Relaxed surfaces of Hg3Cu6As4S12 (R3)

Miller indices refer to the conventional cell with roughly a = 13.8 Å, c = 9.4 Å. A slab's termination, or an adsorbate's site, needn't be the most stable one. Unless it was free, the lattice is the bulk crystal's, which may come from another functional.

A (11-20) slab (8 As, 12 Cu, 6 Hg and 24 S atoms), relaxed in r2SCAN with the first 18 atoms held:
50
Lattice="8.5099 0 0 3.4877 8.7679 0 0 0 27.5563" pbc="T T F"
As 4.219 5.21 11.381
S 3.864 2.909 11.49
As 3.392 8.528 11.921
Hg 7.689 3.745 12.203
S 6.899 1.365 12.537
Cu 6.912 7.356 12.842
S 5.85 5.314 13.014
S 1.675 0.058 13.346
Hg 2.398 2.464 13.638
As 10.383 6.143 13.918
S 9.214 4.165 14.314
S 8.641 7.589 14.38
Cu 6.031 0.937 14.668
Cu 5.002 4.731 15.1
S 4.402 2.505 15.215
Cu 4.213 8.387 15.395
S 3.373 6.264 15.622
S 7.721 1.15 16.209
As 4.41 1.563 6.938
S 2.834 3.249 7.35
S 6.868 8.483 7.317
Cu 3.275 5.219 8.266
S 10.207 6.832 8.322
S 6.002 1.853 8.711
Cu 7.351 0.121 8.839
Cu 6.552 3.922 9.107
Cu 6.014 7.857 9.301
S 5.203 5.649 9.362
Hg 2.091 2.659 9.626
S 0.782 0.463 9.925
S 8.538 4.391 9.958
As 9.49 6.483 10.409
Cu 5.331 1.189 10.809
S 7.734 7.93 10.788
Cu 8.405 3.345 16.335
S 6.684 4.856 16.64
S 2.514 0.035 16.846
Hg 7.986 6.984 16.912
As 3.524 2.042 17.327
S 1.831 3.567 17.58
Cu 2.779 5.673 17.745
As 6.71 0.788 18.245
S 9.845 7.319 18.488
As 6.02 4.216 18.816
Hg 4.938 8.06 19.133
Cu 8.884 3.163 19.187
S 4.38 5.692 19.361
S 8.344 1.08 19.788
S 7.728 4.886 19.967
Hg 7.428 8.616 20.527

A (11-20) slab (16 As, 24 Cu, 12 Hg and 48 S atoms), relaxed in r2SCAN with the first 38 atoms held:
100
Lattice="9.4361 0 0 3.1454 15.8145 0 0 0 27.8358" pbc="T T F"
S 10.213 7.568 11.351
S 7.067 15.476 11.351
Cu 3.06 7.37 11.461
Cu 9.35 15.277 11.461
As 9.546 1.959 11.953
As 6.401 9.866 11.953
S 7.276 1.438 12.062
S 4.131 9.346 12.062
As 2.887 3.954 12.493
As 9.177 11.861 12.493
Hg 6.322 6.1 12.775
Hg 3.176 14.007 12.775
S 3.818 5.955 13.109
S 10.109 13.863 13.109
Cu 3.099 0.25 13.414
Cu 9.39 8.157 13.414
S 0.809 0.482 13.586
S 7.1 8.389 13.586
S 3.818 2.419 13.918
S 10.109 10.326 13.918
Hg 6.322 2.636 14.21
Hg 3.176 10.543 14.21
As 9.546 4.483 14.49
As 6.401 12.391 14.49
S 7.276 4.839 14.886
S 4.131 12.746 14.886
S 10.245 6.637 14.952
S 7.1 14.544 14.952
Cu 3.099 6.603 15.239
Cu 9.39 14.511 15.239
Cu 9.39 1.054 15.672
Cu 6.245 8.961 15.672
S 7.1 0.789 15.787
S 3.954 8.696 15.787
Cu 3.06 3.139 15.967
Cu 9.35 11.046 15.967
S 0.777 3.134 16.194
S 7.067 11.042 16.194
S 6.819 6.506 6.902
Hg 4.265 14.886 7.08
Hg 8.892 7.415 7.308
As 6.248 0.423 7.553
As 3.305 8.253 7.56
S 4.139 0.725 7.901
S 7.224 2.524 7.923
S 10.583 8.989 7.9
S 4.134 10.367 7.909
Cu 9.218 2.82 8.832
S 10.143 4.886 8.894
Cu 6.125 10.709 8.855
S 6.978 12.796 8.866
Cu 6.304 7.05 8.979
S 10.237 14.908 9.336
Cu 2.856 5.123 9.411
S 3.988 7.011 9.366
Cu 9.126 13.011 9.412
Cu 3.003 15.076 9.439
Cu 3.22 1.264 9.888
S 0.871 1.192 9.955
S 7.109 9.018 9.954
Cu 9.428 9.198 9.955
Hg 6.412 3.061 10.193
Hg 3.273 10.917 10.193
S 3.864 3.406 10.496
S 7.231 5.608 10.537
S 10.151 11.317 10.498
S 4.08 13.446 10.537
As 9.499 5.42 10.991
As 6.388 13.311 10.961
S 3.934 5.107 16.733
S 10.159 13.036 16.778
Cu 6.209 5.313 16.888
Cu 3.016 13.178 16.933
S 6.962 7.474 17.234
S 3.797 15.345 17.23
S 10.449 9.471 17.348
S 4.198 1.643 17.402
Hg 9.374 6.91 17.445
Hg 6.373 15.041 17.403
As 6.561 1.45 17.921
As 3.258 9.312 17.886
S 4.072 11.47 18.096
S 7.182 3.623 18.165
Cu 9.465 3.621 18.326
Cu 6.39 11.395 18.376
As 3.248 5.944 18.783
As 9.374 13.889 18.797
S 10.469 5.511 19.12
S 7.175 13.419 19.073
As 9.107 0.081 19.159
Hg 9.224 10.266 19.334
Hg 2.906 2.467 19.392
As 6.131 7.855 19.419
Cu 2.552 12.088 19.426
Cu 6.156 4.771 19.758
S 0.531 1.99 19.864
S 6.937 9.921 20.021
S 4.03 4.485 20.337
S 10.146 12.457 20.405
S 7.339 6.475 20.551

A (11-20) slab (16 As, 24 Cu, 12 Hg and 48 S atoms), relaxed in r2SCAN with the first 38 atoms held:
100
Lattice="9.4361 0 0 3.1454 15.8145 0 0 0 27.8358" pbc="T T F"
S 10.213 7.568 11.351
S 7.067 15.476 11.351
Cu 3.06 7.37 11.461
Cu 9.35 15.277 11.461
As 9.546 1.959 11.953
As 6.401 9.866 11.953
S 7.276 1.438 12.062
S 4.131 9.346 12.062
As 2.887 3.954 12.493
As 9.177 11.861 12.493
Hg 6.322 6.1 12.775
Hg 3.176 14.007 12.775
S 3.818 5.955 13.109
S 10.109 13.863 13.109
Cu 3.099 0.25 13.414
Cu 9.39 8.157 13.414
S 0.809 0.482 13.586
S 7.1 8.389 13.586
S 3.818 2.419 13.918
S 10.109 10.326 13.918
Hg 6.322 2.636 14.21
Hg 3.176 10.543 14.21
As 9.546 4.483 14.49
As 6.401 12.391 14.49
S 7.276 4.839 14.886
S 4.131 12.746 14.886
S 10.245 6.637 14.952
S 7.1 14.544 14.952
Cu 3.099 6.603 15.239
Cu 9.39 14.511 15.239
Cu 9.39 1.054 15.672
Cu 6.245 8.961 15.672
S 7.1 0.789 15.787
S 3.954 8.696 15.787
Cu 3.06 3.139 15.967
Cu 9.35 11.046 15.967
S 0.777 3.134 16.194
S 7.067 11.042 16.194
S 6.803 6.52 6.899
Hg 4.286 14.904 7.09
Hg 8.875 7.431 7.302
As 6.245 0.422 7.553
As 3.301 8.254 7.562
S 4.133 0.722 7.9
S 7.215 2.524 7.919
S 10.579 8.99 7.9
S 4.131 10.366 7.909
Cu 9.208 2.82 8.83
S 10.134 4.889 8.89
Cu 6.119 10.706 8.858
S 6.973 12.794 8.87
Cu 6.287 7.049 8.98
S 10.232 14.908 9.333
Cu 2.848 5.115 9.409
S 3.98 7.006 9.367
Cu 9.12 13.009 9.416
Cu 12.432 15.08 9.428
Cu 3.217 1.262 9.887
S 0.867 1.195 9.951
S 7.108 9.017 9.956
Cu 9.43 9.194 9.95
Hg 6.409 3.057 10.194
Hg 3.273 10.924 10.197
S 3.862 3.405 10.493
S 7.228 5.606 10.535
S 10.151 11.317 10.499
S 4.077 13.453 10.534
As 9.496 5.417 10.989
As 6.381 13.31 10.965
S 3.951 5.106 16.718
S 10.16 13.033 16.771
Cu 6.233 5.262 16.9
Cu 3.012 13.19 16.934
S 6.965 7.452 17.225
S 3.783 15.351 17.229
S 10.451 9.476 17.348
S 4.122 1.67 17.355
Hg 9.379 6.91 17.452
Hg 6.385 15.141 17.457
As 3.256 9.31 17.886
As 6.713 1.382 17.982
S 4.064 11.47 18.092
S 7.247 3.582 18.181
Cu 9.535 3.648 18.339
Cu 6.377 11.38 18.368
As 3.298 5.928 18.786
As 9.358 13.887 18.781
S 7.166 13.41 19.033
As 8.999 0.164 19.105
S 10.508 5.542 19.123
Hg 2.853 2.424 19.322
Hg 9.229 10.273 19.34
As 6.137 7.837 19.406
Cu 2.542 12.093 19.417
Cu 6.182 4.739 19.745
S 0.512 2.015 19.921
S 6.939 9.908 20.007
S 4.043 4.433 20.302
S 10.138 12.467 20.398
S 7.342 6.456 20.541

A (01-12) slab (12 As, 18 Cu, 9 Hg and 36 S atoms), relaxed in r2SCAN with the first 27 atoms held:
75
Lattice="8.5099 0 0 0 13.6958 0 0 0 27.0662" pbc="T T F"
S 1.764 7.989 11.228
Hg 7.689 13.414 11.454
Cu 6.724 3.373 11.712
As 5.903 6.848 11.853
S 0.704 11.302 11.875
S 0.012 1.963 12.15
S 7.673 5.423 12.151
Cu 5.002 10.516 12.44
S 6.682 8.89 12.546
As 4.219 0.54 12.92
Cu 3.52 4.101 13.03
S 5.85 12.602 13.023
S 5.21 2.56 13.243
Cu 2.793 7.88 13.276
S 4.388 6.232 13.458
As 1.874 11.698 13.853
S 3.373 9.995 13.973
As 1.005 1.457 14.198
S 1.891 3.554 14.598
Hg 8.397 5.13 14.557
Hg 7.943 8.848 14.738
S 1.353 7.278 15.002
Cu 6.912 12.774 15.065
S 0.131 11.236 15.298
Cu 5.874 2.443 15.436
S 7.763 1.141 15.612
Hg 5.178 6.566 15.838
Hg 2.536 6.438 7.414
As 8.17 13.645 7.366
S 3.439 4.23 7.472
S 1.468 12.28 7.576
S 2.769 8.812 7.735
S 0.563 1.971 7.913
Cu 1.007 10.154 7.962
As 6.834 7.233 8.517
Cu 7.818 3.714 8.57
S 0.041 5.815 8.607
S 7.708 9.281 8.901
S 6.755 12.978 9.06
Cu 6.18 10.818 9.269
As 4.405 4.802 9.421
Cu 5.463 0.98 9.535
S 5.932 3.111 9.579
As 3.574 8.347 9.878
Hg 2.196 12.036 9.969
Hg 1.768 2.123 10.082
S 4.26 10.483 10.293
S 3.645 0.445 10.665
Cu 0.976 5.895 10.729
S 2.667 4.332 10.927
Cu 8.413 9.291 11.093
Cu 4.19 10.17 16.114
S 6.674 4.472 16.17
As 3.193 0.014 16.36
S 6.028 8.834 16.475
S 5.052 12.252 16.466
S 4.135 2.073 16.928
Cu 2.455 3.687 16.872
As 1.657 7.353 17.291
S 3.332 5.754 17.468
S 2.539 9.457 17.52
Cu 0.949 11.211 17.481
Cu 0.183 0.999 17.828
S 1.942 13.181 18.093
As 7.891 4.851 18.19
S 0.801 3.167 18.328
As 7.209 8.47 18.495
Hg 6.356 12.437 18.513
Hg 5.705 2.049 18.847
Cu 4.854 6.216 19.028
Cu 3.948 8.854 18.971
S 7.927 10.499 19.033
S 6.186 4.459 19.601
S 7.385 0.558 19.717
S 5.59 8.101 20.055

A (02-21) slab (12 As, 18 Cu, 9 Hg and 36 S atoms), relaxed in r2SCAN with the first 36 atoms held:
75
Lattice="10.1043 0 0 -0.8225 10.0708 0 0 0 29.5504" pbc="T T F"
Cu 9.413 2.04 11.431
Cu 7.672 5.564 11.356
S -0.219 6.26 11.531
S 1.39 2.999 11.651
Hg 0.124 8.815 12.091
S 2.442 9.732 12.162
As 1.602 5.12 12.438
S 5.106 2.669 12.664
Cu 2.963 1.857 12.869
S 5.697 8.894 13.029
As 3.577 7.998 13.23
As 4.891 4.805 13.467
S 7.038 5.603 13.567
S 8.9 1.695 13.673
Hg 6.381 1.095 14.179
S 9.267 8.597 14.443
Cu 7.097 7.76 14.473
Hg 8.709 4.006 14.593
S 0.881 5.156 14.633
S 2.177 1.475 14.998
As 0.079 0.661 15.322
S 2.936 8.158 15.405
Cu 0.796 7.326 15.465
S 4.27 4.539 15.658
Cu 2.125 3.618 15.824
Cu 3.443 0.149 16.377
Cu 4.361 6.696 16.452
S 5.656 0.845 16.552
S 6.442 7.655 16.672
Hg 5.998 3.4 17.112
S 8.316 4.317 17.183
As 6.654 9.777 17.459
S 0.054 7.325 17.685
Cu 8.015 6.513 17.89
S 1.468 3.48 18.05
As 9.452 2.583 18.251
S 7.62 4.884 6.884
S 9.282 8.047 7.689
Hg 5.585 4.227 7.822
S 0.619 4.257 8.044
As 8.76 3.28 8.213
Cu 7.597 6.723 8.202
As 9.825 0.062 8.493
S 1.821 0.878 8.489
S 3.16 7.176 8.643
Hg 0.694 6.596 9.117
Hg 3.053 9.846 9.274
Cu 1.886 2.975 9.421
S 6.117 0.573 9.457
S 4.043 3.822 9.529
S 6.361 6.911 10.022
As 4.198 6.188 10.327
Cu 5.85 2.58 10.44
S 7.965 3.503 10.397
S 8.454 9.937 10.723
Cu 6.292 9.106 10.772
As -0.187 9.45 18.54
S 2.82 0.226 18.565
S 3.856 6.185 18.793
Hg 3.563 8.561 19.194
Hg 1.153 5.752 19.355
Cu 2.823 2.363 19.52
S 5.012 3.151 19.569
S 5.865 9.711 19.652
Cu 6.754 1.863 19.976
S 7.272 6.124 20.125
Cu 7.522 8.325 20.267
S 8.785 2.7 20.437
As 5.124 5.27 20.488
S -0.514 9.079 20.713
Cu 8.92 4.878 20.931
Cu 0.273 1.24 21.008
S 2.194 2.13 21.697
S 0.732 5.54 21.809
As 2.156 4.055 22.705

A (02-21) slab (12 As, 18 Cu, 9 Hg and 36 S atoms), relaxed in r2SCAN with the first 36 atoms held:
75
Lattice="10.1043 0 0 -0.8225 10.0708 0 0 0 29.5504" pbc="T T F"
Cu 9.413 2.04 11.431
Cu 7.672 5.564 11.356
S -0.219 6.26 11.531
S 1.39 2.999 11.651
Hg 0.124 8.815 12.091
S 2.442 9.732 12.162
As 1.602 5.12 12.438
S 5.106 2.669 12.664
Cu 2.963 1.857 12.869
S 5.697 8.894 13.029
As 3.577 7.998 13.23
As 4.891 4.805 13.467
S 7.038 5.603 13.567
S 8.9 1.695 13.673
Hg 6.381 1.095 14.179
S 9.267 8.597 14.443
Cu 7.097 7.76 14.473
Hg 8.709 4.006 14.593
S 0.881 5.156 14.633
S 2.177 1.475 14.998
As 0.079 0.661 15.322
S 2.936 8.158 15.405
Cu 0.796 7.326 15.465
S 4.27 4.539 15.658
Cu 2.125 3.618 15.824
Cu 3.443 0.149 16.377
Cu 4.361 6.696 16.452
S 5.656 0.845 16.552
S 6.442 7.655 16.672
Hg 5.998 3.4 17.112
S 8.316 4.317 17.183
As 6.654 9.777 17.459
S 0.054 7.325 17.685
Cu 8.015 6.513 17.89
S 1.468 3.48 18.05
As 9.452 2.583 18.251
S 7.626 4.881 6.882
S 9.289 8.041 7.691
Hg 5.589 4.229 7.819
S 0.624 4.254 8.047
As 8.762 3.276 8.215
Cu 7.601 6.719 8.204
As 9.833 0.058 8.491
S 1.828 0.875 8.493
S 3.166 7.178 8.638
Hg 0.703 6.594 9.122
Hg 3.06 9.84 9.286
Cu 1.892 2.973 9.425
S 6.123 0.578 9.458
S 4.045 3.831 9.526
S 6.363 6.912 10.022
As 4.202 6.189 10.325
Cu 5.846 2.579 10.448
S 7.968 3.504 10.396
S 8.457 9.937 10.72
Cu 6.292 9.112 10.777
As -0.188 9.452 18.539
S 2.823 0.224 18.565
S 3.854 6.177 18.8
Hg 3.562 8.555 19.192
Hg 1.14 5.758 19.363
Cu 2.815 2.354 19.521
S 5.017 3.145 19.561
S 5.869 9.708 19.647
Cu 6.767 1.864 19.972
S 7.285 6.122 20.124
Cu 7.53 8.323 20.261
S 8.796 2.703 20.434
As 5.13 5.26 20.488
S -0.512 9.088 20.71
Cu 8.944 4.885 20.934
Cu 0.3 1.254 20.999
S 2.216 2.127 21.705
S 0.754 5.543 21.821
As 2.248 4.088 22.652

A (13-44) slab (24 As, 36 Cu, 18 Hg and 72 S atoms), relaxed in r2SCAN with the first 50 atoms held:
150
Lattice="16.1243 0 0 1.8407 16.5295 0 0 0 24.2938" pbc="T T F"
As 8.932 2.449 10.904
Cu 10.905 7.773 10.916
S 11.077 3.253 10.993
Cu 14.498 6.38 11.043
S 13.147 8.289 10.963
Hg 12.801 12.872 11.03
Cu 8.922 14.112 11.028
Hg 15.931 0.178 11.115
Cu 12.317 1.316 11.07
S 7.609 4.309 11.111
S 16.699 7.037 11.084
As 7.176 9.117 11.144
S 2.471 12.154 11.081
S 15.147 13.715 11.071
S 11.141 14.807 11.078
Cu 5.516 15.072 11.148
S 7.619 16.004 11.075
Cu 5.341 3.734 11.16
S 4.017 5.644 11.239
S 9.415 9.51 11.161
As 3.784 10.255 11.189
S 14.463 2.187 11.284
As 1.768 5.112 11.278
Hg 16.199 11.304 11.273
S 2.405 0.464 11.473
Cu 6.414 0.804 12.833
As 6.281 12.009 12.821
S 8.656 1.32 12.88
Hg 8.31 5.902 12.947
Cu 4.431 7.143 12.945
S 8.426 12.813 12.91
S 12.208 0.068 13.001
S 14.104 5.184 12.998
S 10.656 6.746 12.988
S 6.65 7.838 12.995
S 3.128 9.035 12.992
Hg 13.28 9.738 13.032
Cu 9.666 10.876 12.987
S 4.958 13.869 13.028
Cu 11.848 15.941 12.96
As 2.685 2.147 13.061
S 4.924 2.541 13.078
As 15.417 3.286 13.106
Cu 1.025 8.103 13.065
Cu 2.69 13.294 13.077
Hg 11.707 4.334 13.19
S 11.813 11.747 13.201
As 15.242 14.672 13.195
S 17.49 15.204 13.156
S 15.878 10.024 13.39
S 4.253 5.61 6.83
S 14.805 13.609 7.029
S 1.91 0.581 7.07
S 1.765 12.441 7.08
As 17.746 16.275 7.085
S 14.623 1.654 7.194
S 11.221 3.387 7.211
S 7.89 4.633 7.154
S 6.025 11.207 7.194
S 9.788 9.53 7.257
S 16.63 7.078 7.398
S 7.425 16.3 7.401
As 14.478 6.737 7.451
S 11.606 14.552 7.522
Cu 2.175 5.602 7.578
As 11.083 7.734 7.571
Hg 3.531 10.928 7.564
Cu 5.754 4.198 7.717
Hg 9.114 14.538 7.682
As 9.135 2.927 7.764
Hg 7.396 9.177 7.76
Cu 15.865 11.913 7.841
Cu 5.296 15.697 7.805
Cu 12.452 1.652 7.883
Cu 13.025 12.821 7.957
Hg 15.444 3.215 8.91
Hg 4.285 6.839 8.936
As 13.312 9.096 8.85
Cu 15.286 14.691 8.889
Cu 2.738 13.318 8.975
Cu 11.673 4.6 9.109
S 13.886 5.289 9.145
S 15.564 10.162 9.102
S 17.536 15.246 9.107
Hg 2.683 1.641 9.224
S 5.074 2.622 9.184
S 1.631 4.119 9.198
Cu 8.134 5.523 9.227
S 10.312 6.447 9.24
Cu 16.964 8.396 9.238
Cu 9.874 10.743 9.234
S 12.122 11.213 9.162
S 4.951 13.994 9.178
As 11.678 16.086 9.201
As 6.431 0.774 9.294
As 6.254 12.103 9.332
S 8.511 12.62 9.265
S 13.907 16.488 9.273
S 3.001 9.082 9.352
S 6.891 7.467 9.488
As 1.703 5.07 14.842
S 4.006 5.661 14.755
Cu 7.313 9.121 14.805
S 5.993 11.015 14.836
S 7.838 16.152 14.846
Cu 16.11 0.141 14.875
S 2.172 0.899 14.919
S 14.74 2.021 14.86
S 9.535 9.556 14.874
Cu 3.806 10.285 14.883
As 16.139 11.796 14.928
S 11.352 14.731 14.869
Cu 14.387 6.376 14.96
S 16.64 7.034 15.039
S 2.245 12.081 14.989
As 12.77 12.932 14.992
Cu 12.567 0.998 15.079
Cu 5.218 3.687 15.058
S 7.351 4.702 15.071
As 10.708 7.623 15.128
Hg 8.715 2.544 15.17
S 12.971 8.193 15.169
Hg 5.441 15.242 15.205
S 11.417 3.044 15.3
Hg 8.947 13.77 15.318
Cu 15.601 3.526 16.245
Cu 13.492 10.068 16.219
Cu 3 2.46 16.331
Hg 4.366 7.464 16.257
Cu 2.406 13.892 16.265
As 15.23 15.211 16.262
Cu 9.937 11.137 16.351
Cu 11.869 16.254 16.414
Hg 1.348 8.949 16.583
S 7.064 7.807 16.68
S 12.08 11.741 16.728
S 14.025 5.062 16.804
As 8.14 5.961 16.783
S 15.598 10.591 16.784
S 1.544 4.143 16.866
S 17.298 15.656 16.865
As 6.146 0.486 16.985
S 5.122 2.51 16.981
S 8.38 1.085 17.141
As 12.078 4.235 17.131
S 3.644 9.532 17.127
S 12.086 0.226 17.154
Hg 6.31 12.86 17.206
S 4.384 14.261 17.256
S 8.666 12.539 17.462
